Relaxed point defects in SrGa2B2O7 (Cmcm)

Each is one defect in a periodic cell, named by the atoms that it adds and removes. Nearby atoms may have rearranged, and its site needn't be the most stable one. Unless it was free, the lattice is the bulk crystal's, which may come from another functional.

Ga in place of one O atom (B16Ga17O55Sr8, charge +5), loosely relaxed in r2SCAN:
96
Lattice="0 8.37 -5.703 0 8.37 5.703 11.713 0 0" pbc="T T T"
Ga 9.29 7.421 -4.304
O 4.412 8.062 -4.342
B 4.805 9.367 -4.259
O 8.404 9.929 -4.253
O 3.899 10.436 -4.276
O 7.448 7.765 -4.243
B 7.319 9.117 -4.228
O 6.089 9.788 -4.189
Sr 10.945 9.947 -3.948
Ga 2.832 7.304 -3.789
O 1.718 8.825 -3.51
O 10.104 8.067 -2.762
O 7.353 12.499 -2.848
O 3.421 6.762 -2.001
O 9.502 10.745 -1.677
B 4.513 7.615 -1.645
O 4.224 8.934 -1.558
O 2.414 11.044 -1.551
Sr 6.031 2.64 -1.451
Ga 3.458 4.889 -1.528
O 5.725 7.014 -1.521
Ga 2.386 9.259 -1.532
O 0.079 11.205 -1.499
B 10.461 11.674 -1.485
B 1.31 11.848 -1.49
O 1.524 13.193 -1.463
B 10.318 3.312 -1.361
O 1.628 4.424 -1.425
O 10.12 4.662 -1.425
Ga 8.248 4.881 -1.419
B 7.026 7.552 -1.416
O 7.281 8.897 -1.435
Ga 9.158 8.941 -1.395
Sr 5.838 11.066 -1.442
O 10.166 13.001 -1.407
Ga 8.291 13.211 -1.434
O 9.265 2.488 -1.329
O 11.604 2.737 -1.292
B 1.169 3.171 -1.26
Sr 11.487 6.643 -1.325
O 8.063 6.703 -1.285
Ga 3.392 13.479 -1.271
O 2.079 2.055 -0.941
O 1.502 8.266 -0.296
O 4.432 4.425 -0.071
O 7.348 4.152 0.012
O 10.153 8.328 0.022
O 4.324 12.538 0.007
O 7.378 12.455 -0.031
O 10.262 16.614 0.038
Ga 2.195 1.761 0.917
O 2.292 5.647 1.202
Ga 2.383 7.511 1.154
O 4.241 7.781 1.236
B 1.189 4.841 1.281
O 11.689 5.45 1.269
O 5.76 9.713 1.258
Sr 11.607 9.852 1.337
O 2.307 14.094 1.329
Ga 8.224 3.406 1.427
O 1.557 3.482 1.418
O 10.077 3.705 1.355
B 10.335 5.025 1.394
Sr 6.13 5.805 1.421
B 4.543 9.102 1.391
B 7.067 9.196 1.353
O 8.135 10.004 1.394
Ga 3.411 11.83 1.397
Ga 8.32 11.827 1.419
O 1.526 11.906 1.402
O 10.219 11.856 1.443
B 1.23 13.239 1.433
Sr 5.998 14.028 1.357
O 9.346 13.985 1.368
Ga 3.598 4.088 1.493
O 9.364 5.92 1.548
Ga 9.194 7.752 1.49
O 7.318 7.862 1.454
B 10.442 13.197 1.452
O 11.696 13.804 1.548
O 3.467 9.947 1.752
O 1.534 8.201 2.664
O 4.344 12.431 2.845
O 7.376 12.552 2.832
O 10.186 8.422 2.886
O 4.415 4.628 2.968
Ga 2.812 9.192 3.472
Sr 11.541 6.734 4.126
O 4.479 8.99 4.203
O 8.159 6.674 4.322
B 7.114 7.525 4.439
O 7.375 8.863 4.413
Ga 9.249 9.022 4.356
B 4.596 7.645 4.511
O 3.42 6.958 4.618
O 5.814 7.002 4.603

Ga in place of one O atom (B16Ga17O55Sr8, charge +4, atomic moments summing to 0.7 μB), loosely relaxed in r2SCAN:
96
Lattice="0 8.37 -5.703 0 8.37 5.703 11.713 0 0" pbc="T T T"
O 10.247 8.28 -5.622
Ga 9.249 7.456 -4.282
O 4.385 7.971 -4.319
B 4.715 9.293 -4.328
O 5.992 9.775 -4.252
O 7.402 7.785 -4.245
B 7.246 9.138 -4.237
O 8.332 9.95 -4.218
Sr 11.002 9.937 -3.864
Ga 2.773 7.331 -3.683
O 1.673 8.745 -3.195
O 7.366 12.529 -2.832
O 10.07 8.074 -2.736
O 3.457 6.762 -1.937
B 4.533 7.619 -1.586
O 9.494 10.763 -1.646
O 11.685 2.812 -1.542
B 1.223 3.342 -1.462
B 10.383 3.339 -1.451
O 1.576 4.651 -1.476
Ga 3.453 4.898 -1.518
O 5.746 7.009 -1.464
O 4.245 8.935 -1.477
Ga 2.382 9.228 -1.458
O 1.531 13.17 -1.461
Sr 5.991 2.655 -1.418
O 10.143 4.687 -1.449
Ga 8.27 4.875 -1.406
B 7.042 7.544 -1.38
O 7.288 8.892 -1.4
Ga 9.16 8.952 -1.359
Sr 5.857 11.046 -1.431
O 0.068 11.2 -1.429
B 10.46 11.688 -1.446
B 1.312 11.826 -1.401
O 10.177 13.019 -1.391
Ga 8.301 13.237 -1.413
O 9.348 2.493 -1.35
O 8.083 6.7 -1.272
Sr 11.522 6.692 -1.311
O 2.407 11.022 -1.334
Ga 3.417 13.407 -1.342
O 2.255 2.384 -1.23
O 1.507 8.246 -0.183
O 4.419 4.393 -0.069
O 7.357 4.151 0.019
O 7.382 12.463 -0.019
O 4.359 12.57 0.001
O 10.157 8.348 0.057
Ga 2.023 1.585 0.661
Ga 2.382 7.465 1.238
O 5.781 9.683 1.245
O 3.748 1.925 1.276
B 1.21 4.802 1.289
O 11.71 5.429 1.27
O 2.316 5.609 1.283
O 4.245 7.768 1.283
O 2.297 14.133 1.33
O 1.566 3.44 1.352
Ga 8.24 3.429 1.444
O 10.099 3.68 1.362
Ga 3.545 3.892 1.442
B 10.367 5.003 1.387
Sr 6.057 5.77 1.43
B 4.552 9.093 1.368
B 7.082 9.165 1.369
Sr 11.614 9.861 1.385
O 8.142 9.988 1.421
Ga 8.3 11.817 1.438
O 1.529 11.938 1.438
Ga 3.415 11.858 1.369
O 10.197 11.881 1.428
B 10.42 13.225 1.422
B 1.229 13.275 1.424
Sr 5.973 14.047 1.367
O 9.326 14.018 1.368
O 9.38 5.889 1.514
Ga 9.214 7.718 1.518
O 7.334 7.831 1.476
O 11.681 13.826 1.466
O 3.489 9.968 1.678
O 1.539 8.239 2.717
O 4.339 12.457 2.831
O 4.4 4.416 2.92
O 10.21 8.378 2.917
O 7.371 12.548 2.853
Ga 2.815 9.322 3.406
Sr 11.616 6.762 4.229
O 4.445 8.976 4.18
O 8.178 6.699 4.347
B 7.125 7.549 4.408
B 4.582 7.616 4.405
O 7.39 8.889 4.394
Ga 9.272 9.028 4.366
O 3.453 6.875 4.453
O 5.83 7.012 4.504
